Relaxed structures from a DFT study of these cases:
- C on O's site with added F near the interface of amorphous Al2O3 on amorphous InGaZnO4
- C on O's site near the interface of amorphous Al2O3 on amorphous InGaZnO4

They can include metastable forms and reference structures, such as a clean host or a free molecule. Learned potentials proposed many of the starting structures, and made any amorphous part.

A periodic cell (Al52CFGa20In20O157Zn20, charge +1), relaxed in r2SCAN:
271
Lattice="11 0 0 0 11 0 0 0 25.6374" pbc="T T T"
O 7.578 9.474 0.231
O 0.283 9.917 0.242
Ga 8.293 3.747 0.309
In 2.573 3.941 0.492
Zn 6.951 0.252 0.643
Zn 3.561 0.53 0.67
O 5.699 7.182 0.655
In 9.421 9.081 1.046
Ga 5.697 5.298 1.063
O 8.97 5.32 1.092
In 10.95 6.132 1.149
In 3.568 7.494 1.083
O 1.385 7.716 1.138
O 5.869 3.226 1.17
O 3.844 5.369 1.328
O 3.106 2.194 1.627
O 9.092 2.646 1.588
Zn 10.993 2.889 1.632
O 3.377 9.8 1.582
O 0.44 0.973 1.743
Zn 1.5 9.652 1.816
O 0.942 4.464 2.173
O 5.867 0.274 2.337
O 9.681 7.527 2.527
O 8.844 10.591 2.455
Ga 5.835 2.102 2.556
O 6.409 5.539 2.851
Zn 8.47 5.804 2.95
Ga 10.414 0.286 3.088
O 4.305 7.68 3.083
Ga 2.872 1.988 3.415
Zn 8.886 2.851 3.487
O 0.455 9.719 3.485
In 4.32 9.855 3.47
O 1.125 6.701 3.722
O 7.188 2.086 3.822
O 4.622 2.655 3.872
Zn 5.005 4.659 3.925
Ga 10.809 7.967 3.927
Ga 1.382 4.854 3.953
O 2.953 0.331 4.147
In 7.422 10.897 4.09
O 9.417 4.522 4.225
Zn 2.936 7.099 4.326
In 6.053 7.295 4.254
O 1.683 2.985 4.351
O 6.091 9.349 4.403
O 10.148 1.456 4.483
O 3.246 5.153 4.571
O 7.955 6.839 4.95
Zn 1.658 10.143 5.017
O 3.034 8.824 5.163
O 8.839 10.053 5.427
Ga 5.748 2.378 5.463
O 6.188 4.198 5.509
Zn 0.162 2.921 5.63
O 10.723 8.111 5.734
O 6.586 0.828 5.889
O 0.891 4.865 5.885
In 8.357 4.951 5.925
O 5.042 6.809 6.084
In 2.825 3.967 6.341
In 9.836 0.507 6.476
In 8.729 8.206 6.484
O 4.16 2.24 6.557
Zn 0.335 6.507 6.664
O 0.903 10.713 6.724
O 9.788 2.586 7.023
In 3.914 8.242 6.988
Zn 2.738 0.833 7.116
O 1.541 2.47 7.154
Zn 5.728 5.319 7.202
O 9.46 6.286 7.335
O 4.209 10.252 7.442
O 1.807 7.654 7.566
O 7.069 8.772 7.61
In 6.418 10.798 7.634
O 7.521 4.381 7.739
Ga 0.854 9.279 7.907
O 4.083 4.427 8.009
O 8.49 0.382 8.12
In 8.143 2.527 8.479
Ga 4.425 2.584 8.489
O 6.126 1.861 8.569
O 10.15 8.997 8.6
In 0.277 2.944 8.773
Zn 8.639 5.467 8.962
O 5.953 6.123 9.016
O 3.352 1.084 9.091
O 4.35 8.289 9.386
O 1.983 9.628 9.371
Ga 4.007 10.206 9.373
O 0.012 0.993 9.478
Zn 2.068 7.451 9.508
In 6.543 8.118 9.485
O 9.501 3.787 9.638
O 5.947 10.39 9.746
Ga 4.643 5.14 9.886
O 1.693 3.791 9.987
In 9.357 10.938 10.006
Zn 1.699 0.414 10.142
Ga 9.985 7.904 10.124
O 8.331 7.035 10.158
O 4.57 3.304 10.309
O 3.122 6.132 10.388
O 0.419 6.851 10.417
Zn 6.141 1.356 10.499
O 8.094 1.549 10.544
Ga 2.928 2.971 11.174
Ga 4.362 7.468 11.163
O 9.689 9.348 11.294
F 3.649 10.235 11.28
In 1.169 5.202 11.547
O 5.442 5.94 11.628
O 2.122 1.418 11.694
In 9.164 2.877 11.734
Zn 7.467 6.271 11.883
O 5.863 8.54 11.939
O 5.313 1.312 12.214
O 10.967 3.607 12.3
Zn 5.391 10.413 12.285
O 8.142 4.585 12.389
O 2.871 4.243 12.492
C 3.218 7.957 12.629
O 10.052 1.073 12.75
Ga 0.86 1.392 13.006
Ga 9.631 8.931 13.104
Zn 4.451 5.017 13.162
O 8.189 7.722 13.18
Ga 1.987 9.274 13.384
O 3.598 7.195 13.548
O 0.369 8.289 13.489
O 0.571 5.636 13.591
Ga 5.908 2.152 13.698
O 7.76 2.262 13.793
Ga 6.575 8.388 13.766
O 5.856 3.978 13.969
O 1.433 10.874 13.975
Al 0.061 4.032 14.099
Al 7.772 4.138 14.057
O 6.27 10.179 14.083
O 0.997 2.558 14.358
O 9.409 9.952 14.588
Al 0.523 6.957 14.679
In 9.271 1.087 14.792
O 9.429 3.861 14.85
O 7.443 5.629 15.047
O 2.962 9.172 15.082
O 5.663 7.63 15.252
O 5.3 1.495 15.354
O 4.085 5.728 15.451
Al 3.608 7.521 15.486
O 1.928 6.781 15.675
O 10.127 7.236 15.678
Al 1.916 10.46 15.733
Al 6.158 10.96 15.665
Al 5.793 5.661 15.82
O 3.047 3.416 15.871
Al 1.39 2.546 16.102
O 0.644 4.305 16.08
Al 2.446 5.068 16.094
Al 8.55 6.524 16.145
Al 9.77 9.003 16.056
O 7.794 0.328 16.23
O 2.24 1.031 16.337
Al 4.561 2.765 16.436
O 8.127 8.303 16.376
O 0.398 9.704 16.397
O 10.511 1.897 16.457
Al 9.796 3.593 16.674
O 5.741 4.086 16.775
O 5.46 9.786 16.785
Al 6.458 8.254 16.939
O 8.062 2.8 17.249
O 8.886 5.14 17.223
O 3.903 7.706 17.346
O 6.644 6.415 17.352
Al 7.259 4.296 17.648
O 2.676 10.166 17.674
Al 7.874 1.15 17.792
O 4.276 1.934 17.949
O 2.475 5.253 17.868
Al 4.157 9.357 17.894
O 1.509 2.608 18.079
Al 0.922 9.599 18.111
Al 2.6 1.082 18.174
Al 2.69 6.896 18.396
O 10.293 3.53 18.507
O 1.332 7.967 18.581
O 10.152 9.115 18.606
O 6.459 0.533 18.66
Al 10.859 1.813 18.674
Al 1.121 4.333 18.658
O 6.68 8.517 18.719
O 0.85 0.231 18.847
O 9.301 0.83 18.774
O 0.08 5.769 18.907
Al 9.423 5.061 19.225
Al 7.162 6.803 19.15
O 7.431 4.748 19.345
O 8.899 6.852 19.332
Al 10.652 7.456 19.302
Al 5.097 1.519 19.493
O 4.514 9.367 19.661
Al 9.449 10.326 19.688
Al 6.353 9.98 19.818
O 3.309 0.894 19.906
O 3.43 6.759 19.985
O 1.857 4.265 20.357
O 5.918 6.399 20.355
O 0.423 1.937 20.467
O 5.972 2.808 20.462
O 7.963 10.184 20.53
Al 0.95 0.22 20.74
Al 6.133 4.632 20.795
Al 4.824 7.774 20.77
O 5.545 0.362 20.898
O 2.031 9.769 20.859
O 9.748 4.721 20.951
O 0.077 7.487 21.026
Al 3.723 10.478 20.976
Al 2.93 5.484 21.09
O 10.416 10.402 21.112
Al 1.288 3.015 21.488
O 6.182 8.785 21.473
O 4.362 4.579 21.643
Al 6.59 1.664 21.826
Al 0.039 5.789 21.826
Al 1.64 8.185 21.79
O 3.594 8.277 22.026
O 1.807 6.298 22.179
Al 7.576 9.617 22.157
O 8.257 2.346 22.253
O 7.172 4.862 22.303
Al 8.855 4.201 22.397
O 2.682 2.471 22.509
O 0.988 0.489 22.552
O 0.427 3.994 22.642
O 3.851 10.944 22.776
Al 4.138 3.376 22.923
Al 10.595 10.254 22.894
O 6.977 0.107 23.019
O 9.049 9.083 23.006
O 5.604 2.405 23.131
O 9.768 5.938 23.105
Al 2.459 0.873 23.322
O 0.756 8.873 23.288
O 5.013 6.449 23.594
Al 4.136 7.921 23.646
Al 6.567 5.769 23.708
Al 5.339 10.835 23.746
Al 9.268 7.465 23.769
Al 8.704 1.728 23.872
O 9.991 0.535 24.205
O 9.309 3.542 24.208
O 7.568 7.171 24.197
Al 0.093 3.942 24.334
O 5.354 9.132 24.262
O 4.061 3.485 24.69
O 2.822 8.046 24.777
O 2.147 0.537 24.979
Al 5.713 2.652 25.018
Al 1.042 8.396 25.017
O 6.69 4.611 25.089
O 5.199 0.819 25.231
O 7.5 1.956 25.176
O 1 5.154 25.211
O 10.266 7.663 25.23
Al 6.552 8.226 25.209
O 0.589 2.582 25.341
Al 0.444 0.749 25.509

A periodic cell (Al52CFGa20In20O157Zn20, charge +1), relaxed in r2SCAN:
271
Lattice="11 0 0 0 11 0 0 0 25.6374" pbc="T T T"
O 7.584 9.473 0.237
O 0.279 9.915 0.246
Ga 8.284 3.731 0.312
In 2.571 3.94 0.497
Zn 6.932 0.244 0.636
O 5.699 7.179 0.646
Zn 3.559 0.524 0.665
Ga 5.7 5.298 1.066
O 8.976 5.304 1.076
In 10.953 6.125 1.135
In 3.572 7.494 1.084
O 1.387 7.712 1.13
In 9.424 9.078 1.066
O 5.883 3.22 1.174
O 3.847 5.368 1.327
O 3.112 2.188 1.619
O 9.076 2.632 1.6
Zn 10.977 2.882 1.637
O 3.383 9.79 1.573
O 0.43 0.966 1.754
Zn 1.507 9.648 1.811
O 0.942 4.453 2.163
O 5.864 0.264 2.324
O 9.697 7.504 2.524
O 8.863 10.555 2.516
Ga 5.851 2.085 2.555
O 6.426 5.54 2.85
Zn 8.482 5.78 2.936
Ga 10.434 0.276 3.124
O 4.341 7.682 3.08
Ga 2.895 1.979 3.409
Zn 8.895 2.815 3.508
O 0.474 9.701 3.482
In 4.351 9.857 3.453
O 1.164 6.69 3.705
O 7.19 2.053 3.838
O 4.642 2.646 3.872
Zn 5.03 4.652 3.931
Ga 1.397 4.841 3.94
Ga 10.835 7.94 3.917
O 2.973 0.32 4.135
O 9.41 4.506 4.211
In 7.473 10.89 4.164
O 1.696 2.969 4.337
Zn 2.971 7.092 4.326
In 6.093 7.307 4.259
O 6.114 9.364 4.416
O 10.144 1.43 4.525
O 3.263 5.141 4.56
O 7.984 6.855 4.976
Zn 1.682 10.125 5.002
O 3.069 8.82 5.159
Ga 5.779 2.359 5.467
O 6.207 4.184 5.509
O 8.867 10.06 5.538
Zn 0.169 2.872 5.618
O 10.767 8.087 5.719
O 0.893 4.835 5.861
In 8.368 4.954 5.918
O 6.668 0.852 5.963
O 5.066 6.793 6.07
In 2.831 3.947 6.313
O 4.167 2.222 6.531
In 9.862 0.474 6.631
Zn 0.37 6.482 6.648
In 8.794 8.196 6.553
O 0.949 10.697 6.72
In 3.967 8.245 6.978
Zn 2.756 0.805 7.093
O 1.555 2.455 7.145
O 9.802 2.569 7.052
Zn 5.739 5.308 7.197
O 9.499 6.237 7.32
O 1.874 7.608 7.54
O 4.259 10.246 7.455
O 7.08 8.769 7.633
O 7.529 4.384 7.739
In 6.482 10.806 7.709
Ga 0.893 9.222 7.852
O 4.08 4.413 7.997
O 8.528 0.379 8.311
O 10.187 8.854 8.449
In 8.136 2.533 8.486
Ga 4.408 2.574 8.455
O 6.113 1.874 8.56
In 0.291 2.95 8.755
Zn 8.649 5.48 8.948
O 5.952 6.114 9.015
O 3.348 1.077 9.074
O 1.988 9.603 9.341
O 0.012 0.987 9.437
O 4.369 8.283 9.396
Ga 4.014 10.198 9.374
Zn 2.065 7.431 9.49
In 6.55 8.114 9.497
O 9.526 3.817 9.633
O 5.924 10.422 9.817
Ga 4.639 5.128 9.87
O 1.686 3.803 9.989
Zn 1.699 0.399 10.09
O 8.341 7.042 10.148
Ga 9.99 7.935 10.054
O 4.562 3.287 10.303
In 9.376 0.178 10.358
O 3.118 6.117 10.383
O 0.416 6.873 10.422
Zn 6.044 1.477 10.507
O 7.983 1.728 10.597
Ga 2.914 2.972 11.168
Ga 4.355 7.452 11.155
O 9.684 9.344 11.26
F 3.625 10.22 11.282
In 1.168 5.218 11.543
O 5.43 5.923 11.625
O 2.11 1.41 11.655
In 9.145 3.033 11.697
Zn 7.44 6.329 11.876
O 5.874 8.512 11.934
O 5.271 1.305 12.237
Zn 5.429 10.406 12.195
O 10.982 3.591 12.31
O 8.141 4.672 12.428
O 10.02 1.024 12.51
O 2.855 4.23 12.502
C 3.213 7.953 12.617
Ga 0.814 1.385 12.924
Ga 9.633 8.915 13.071
Zn 4.449 5 13.158
O 8.181 7.74 13.191
Ga 1.979 9.278 13.348
O 3.596 7.202 13.543
O 0.361 8.284 13.472
O 0.546 5.633 13.579
Ga 5.915 2.134 13.697
O 7.777 2.269 13.774
Ga 6.562 8.403 13.773
O 1.385 10.871 13.927
O 5.857 3.959 13.958
Al 0.045 4.031 14.114
Al 7.749 4.157 14.069
O 6.264 10.195 14.063
O 0.858 2.47 14.354
O 9.417 9.984 14.537
Al 0.508 6.957 14.664
In 9.264 1.1 14.766
O 9.402 3.874 14.855
O 7.414 5.643 15.055
O 2.929 9.178 15.063
O 5.644 7.642 15.255
O 5.306 1.502 15.359
O 4.071 5.729 15.438
Al 3.586 7.528 15.473
O 1.911 6.777 15.658
O 10.108 7.25 15.657
Al 1.875 10.465 15.693
Al 6.15 10.959 15.655
O 3.024 3.403 15.826
Al 5.772 5.688 15.835
O 0.639 4.295 16.023
Al 9.748 9.022 16.015
Al 1.36 2.534 16.083
Al 2.433 5.061 16.071
Al 8.536 6.536 16.139
O 7.792 0.326 16.216
O 2.215 1.024 16.316
Al 4.544 2.773 16.422
O 8.111 8.322 16.351
O 0.368 9.716 16.383
O 10.471 1.895 16.462
Al 9.754 3.587 16.675
O 5.714 4.104 16.777
O 5.444 9.793 16.778
Al 6.448 8.27 16.938
O 8.033 2.807 17.243
O 8.869 5.148 17.217
O 3.882 7.709 17.332
O 6.632 6.433 17.356
Al 7.236 4.306 17.648
O 2.656 10.17 17.666
Al 7.861 1.151 17.781
O 2.454 5.247 17.846
O 4.252 1.943 17.934
Al 4.135 9.36 17.884
O 1.489 2.611 18.055
Al 0.904 9.604 18.098
Al 2.581 1.079 18.158
Al 2.672 6.892 18.382
O 10.278 3.535 18.496
O 6.442 0.54 18.646
O 1.317 7.968 18.559
O 10.145 9.121 18.614
Al 10.841 1.816 18.667
Al 1.112 4.331 18.66
O 6.679 8.53 18.714
O 0.834 0.236 18.836
O 9.283 0.837 18.773
O 0.072 5.77 18.902
Al 9.411 5.067 19.223
Al 7.154 6.816 19.152
O 7.422 4.756 19.343
O 8.892 6.857 19.327
Al 10.645 7.461 19.297
Al 5.08 1.527 19.48
O 4.501 9.368 19.65
Al 9.437 10.333 19.688
Al 6.339 9.989 19.813
O 3.293 0.899 19.892
O 3.416 6.757 19.971
O 5.905 6.405 20.349
O 1.853 4.261 20.35
O 0.416 1.943 20.455
O 5.96 2.813 20.451
O 7.95 10.194 20.526
Al 0.941 0.223 20.732
Al 6.122 4.637 20.794
Al 4.809 7.779 20.762
O 5.528 0.369 20.885
O 9.74 4.724 20.946
O 2.022 9.771 20.852
O 0.073 7.489 21.02
Al 3.712 10.486 20.965
Al 2.922 5.486 21.084
O 10.405 10.411 21.11
Al 1.281 3.013 21.487
O 6.169 8.792 21.463
O 4.354 4.582 21.638
Al 6.58 1.669 21.817
Al 0.03 5.791 21.825
Al 1.633 8.188 21.787
O 3.583 8.272 22.021
O 8.248 2.346 22.245
O 1.798 6.297 22.174
Al 7.566 9.618 22.151
O 7.165 4.865 22.298
Al 8.848 4.202 22.395
O 0.983 0.497 22.543
O 2.677 2.474 22.508
O 0.416 3.991 22.637
O 3.841 10.944 22.768
Al 4.131 3.382 22.924
Al 10.587 10.258 22.891
O 6.965 0.11 23.007
O 9.04 9.083 22.999
O 5.598 2.411 23.124
O 9.76 5.941 23.101
Al 2.451 0.874 23.32
O 0.75 8.878 23.284
O 5.009 6.448 23.584
Al 4.134 7.92 23.642
Al 6.562 5.768 23.708
Al 5.33 10.835 23.737
Al 9.263 7.468 23.769
Al 8.7 1.728 23.864
O 9.985 0.532 24.2
O 9.303 3.538 24.202
O 7.564 7.171 24.194
Al 0.088 3.933 24.332
O 5.356 9.132 24.256
O 4.057 3.485 24.691
O 2.82 8.048 24.772
O 2.139 0.535 24.976
Al 5.711 2.655 25.015
Al 1.04 8.397 25.014
O 6.682 4.606 25.085
O 5.192 0.819 25.219
O 7.496 1.951 25.169
O 1.003 5.145 25.2
O 10.262 7.665 25.228
Al 6.555 8.229 25.209
O 0.574 2.575 25.346
Al 0.436 0.745 25.516

A periodic cell (Al52CFGa20In20O157Zn20, charge +2, net moment 1 μB), relaxed in r2SCAN:
271
Lattice="11 0 0 0 11 0 0 0 25.6374" pbc="T T T"
O 7.584 9.484 0.229
O 0.279 9.921 0.243
Ga 8.302 3.746 0.308
In 2.579 3.942 0.495
Zn 6.962 0.262 0.645
Zn 3.56 0.533 0.651
O 5.713 7.185 0.653
In 9.422 9.082 1.044
Ga 5.704 5.301 1.063
O 8.991 5.308 1.105
In 3.58 7.498 1.057
O 1.394 7.721 1.14
O 5.871 3.228 1.174
In 10.965 6.135 1.152
O 3.851 5.374 1.333
O 3.114 2.189 1.627
O 9.085 2.636 1.597
Zn 10.983 2.888 1.623
O 3.37 9.81 1.572
O 0.442 0.973 1.746
Zn 1.495 9.659 1.812
O 0.95 4.447 2.171
O 5.864 0.268 2.342
O 9.666 7.534 2.529
O 8.83 10.595 2.458
Ga 5.817 2.097 2.552
O 6.416 5.532 2.857
Zn 8.488 5.791 2.955
Ga 10.4 0.296 3.081
O 4.328 7.685 3.053
Ga 2.861 1.982 3.409
In 4.322 9.864 3.444
Zn 8.864 2.844 3.487
O 0.434 9.722 3.476
O 1.08 6.676 3.698
O 7.166 2.08 3.83
O 4.61 2.656 3.877
Zn 4.996 4.659 3.919
Ga 10.795 7.972 3.925
Ga 1.364 4.835 3.952
In 7.415 10.888 4.092
O 2.961 0.335 4.166
O 9.42 4.497 4.249
Zn 2.906 7.081 4.195
In 6.074 7.295 4.22
O 1.683 2.974 4.371
O 6.073 9.348 4.424
O 10.139 1.446 4.497
O 3.232 5.154 4.562
O 7.965 6.826 4.95
Zn 1.633 10.161 4.992
O 2.972 8.801 5.066
Ga 5.745 2.364 5.448
O 8.837 10.049 5.438
O 6.181 4.183 5.514
Zn 0.123 2.927 5.618
O 10.737 8.107 5.74
O 6.586 0.824 5.898
O 0.88 4.856 5.889
In 8.345 4.937 5.938
O 5.071 6.791 6.057
In 2.809 3.939 6.318
In 9.829 0.502 6.493
In 8.737 8.194 6.469
O 4.157 2.212 6.573
Zn 0.329 6.496 6.659
O 0.92 10.698 6.733
In 3.864 8.21 6.835
O 9.761 2.585 7.035
Zn 2.704 0.839 7.091
O 1.521 2.462 7.154
Zn 5.708 5.286 7.18
O 9.457 6.28 7.347
O 4.205 10.166 7.41
O 1.835 7.645 7.579
O 7.07 8.772 7.585
In 6.415 10.787 7.629
O 7.504 4.381 7.763
Ga 0.868 9.264 7.911
O 4.052 4.41 8
O 8.474 0.368 8.137
In 8.113 2.515 8.504
Ga 4.43 2.559 8.492
O 6.114 1.817 8.611
O 10.174 8.99 8.61
In 0.241 2.946 8.755
Zn 8.653 5.452 8.975
O 5.874 6.118 8.987
O 3.359 1.022 9.095
Ga 3.978 10.155 9.295
O -0.001 0.975 9.421
In 6.5 8.067 9.401
O 2.019 9.617 9.392
Zn 2.099 7.43 9.524
O 4.325 8.293 9.592
O 9.475 3.767 9.664
Ga 4.567 5.141 9.84
O 5.871 10.348 9.751
O 1.653 3.823 9.958
In 9.36 10.93 10.016
Zn 1.665 0.397 10.118
Ga 9.976 7.898 10.131
O 8.299 7.045 10.153
O 4.526 3.312 10.296
O 0.416 6.841 10.409
Zn 6.139 1.222 10.541
O 3.125 6.147 10.485
O 8.075 1.515 10.569
Ga 2.874 2.955 11.119
Ga 4.438 7.451 11.3
O 9.701 9.345 11.298
O 2.071 1.416 11.647
In 1.104 5.174 11.561
O 5.489 5.932 11.672
In 9.135 2.845 11.77
Zn 7.515 6.296 11.935
F 3.231 10.065 11.869
O 5.248 1.289 12.234
O 5.636 8.594 12.204
O 10.944 3.579 12.327
O 8.156 4.592 12.407
O 2.822 4.158 12.481
Zn 5.125 10.432 12.552
C 2.979 7.599 12.668
O 10.059 1.033 12.755
Ga 0.86 1.395 13.009
Zn 4.487 4.808 13.032
Ga 9.652 8.984 13.126
O 8.167 7.803 13.166
O 2.943 6.623 13.337
Ga 2.044 9.323 13.262
O 0.413 8.335 13.438
O 0.474 5.659 13.592
Ga 5.941 2.098 13.709
O 7.786 2.248 13.768
Ga 6.592 8.46 13.858
O 5.87 3.929 13.965
O 1.48 10.886 13.963
Al 0.042 4.04 14.131
Al 7.767 4.138 14.068
O 6.309 10.257 14.165
O 0.969 2.552 14.37
O 9.437 9.962 14.639
Al 0.544 7.007 14.657
In 9.3 1.091 14.816
O 9.408 3.85 14.879
O 3.073 9.155 14.924
O 7.434 5.66 15.028
O 5.653 7.669 15.299
O 5.323 1.516 15.384
O 4.086 5.809 15.42
Al 3.635 7.566 15.607
O 1.933 6.85 15.697
O 10.147 7.271 15.66
Al 1.989 10.462 15.683
Al 6.193 0.004 15.754
O 3.065 3.461 15.847
Al 5.793 5.718 15.824
O 0.66 4.333 16.05
Al 1.414 2.568 16.097
Al 2.444 5.108 16.084
Al 8.577 6.542 16.113
Al 9.805 9.022 16.128
O 7.836 0.365 16.276
O 2.273 1.048 16.309
O 0.483 9.685 16.347
Al 4.574 2.809 16.43
O 8.136 8.309 16.367
O 10.525 1.917 16.491
Al 9.785 3.606 16.696
O 5.744 4.135 16.755
O 5.483 9.799 16.826
Al 6.489 8.273 16.978
O 8.895 5.175 17.215
O 8.058 2.845 17.281
O 6.641 6.433 17.372
O 3.907 7.735 17.403
O 2.721 10.169 17.606
Al 7.254 4.354 17.65
Al 7.896 1.196 17.831
O 4.297 1.977 17.942
O 2.486 5.28 17.86
Al 4.19 9.383 17.945
Al 2.629 1.108 18.149
O 1.536 2.634 18.058
Al 0.965 9.623 18.065
Al 2.685 6.91 18.437
O 10.317 3.558 18.506
O 10.146 9.141 18.498
Al 10.885 1.829 18.646
O 1.347 8.009 18.6
O 6.472 0.555 18.665
Al 1.137 4.353 18.66
O 6.705 8.535 18.747
O 0.892 0.242 18.811
O 9.328 0.855 18.788
O 0.1 5.8 18.887
Al 9.442 5.091 19.224
Al 7.181 6.816 19.177
O 8.921 6.884 19.336
Al 10.668 7.483 19.288
O 7.446 4.789 19.35
Al 5.113 1.546 19.491
O 4.535 9.383 19.691
Al 9.464 10.328 19.659
Al 6.372 10.001 19.843
O 3.34 0.899 19.876
O 3.44 6.769 20.009
O 0.453 1.942 20.438
O 1.863 4.283 20.358
O 5.931 6.42 20.377
O 5.991 2.833 20.46
O 7.991 10.202 20.532
Al 0.972 0.225 20.716
Al 6.144 4.651 20.81
Al 4.84 7.789 20.798
O 5.564 0.389 20.904
O 9.765 4.744 20.943
O 2.064 9.789 20.857
O 0.099 7.506 21.012
Al 3.745 10.507 20.983
Al 2.939 5.492 21.11
O 10.453 10.373 21.07
Al 1.29 3.021 21.483
O 6.2 8.812 21.486
O 4.373 4.589 21.653
Al 6.606 1.688 21.828
Al 0.049 5.809 21.824
Al 1.659 8.202 21.789
O 3.604 8.287 22.038
O 8.274 2.361 22.249
O 1.81 6.31 22.19
Al 7.6 9.637 22.164
O 7.19 4.873 22.309
Al 8.877 4.217 22.397
O 0.989 0.505 22.528
O 2.688 2.48 22.502
O 0.422 3.993 22.638
O 3.863 10.965 22.777
Al 4.144 3.381 22.928
Al 10.61 10.261 22.871
O 6.998 0.125 23.025
O 9.071 9.094 23
O 5.615 2.418 23.133
O 9.779 5.951 23.1
Al 2.457 0.88 23.313
O 0.771 8.889 23.283
O 5.029 6.464 23.597
Al 6.582 5.778 23.714
Al 4.147 7.933 23.653
Al 5.354 10.849 23.747
Al 9.28 7.476 23.768
Al 8.711 1.733 23.867
O 10.002 0.541 24.191
O 9.317 3.552 24.213
O 7.582 7.183 24.197
Al 0.102 3.945 24.334
O 5.36 9.146 24.268
O 4.066 3.487 24.694
O 2.824 8.053 24.773
O 2.143 0.536 24.967
Al 5.722 2.659 25.02
Al 1.044 8.404 25.013
O 6.699 4.619 25.097
O 5.209 0.828 25.235
O 7.51 1.964 25.176
O 1.011 5.154 25.212
O 10.277 7.665 25.23
Al 6.561 8.235 25.207
O 0.592 2.583 25.343
Al 0.442 0.751 25.502
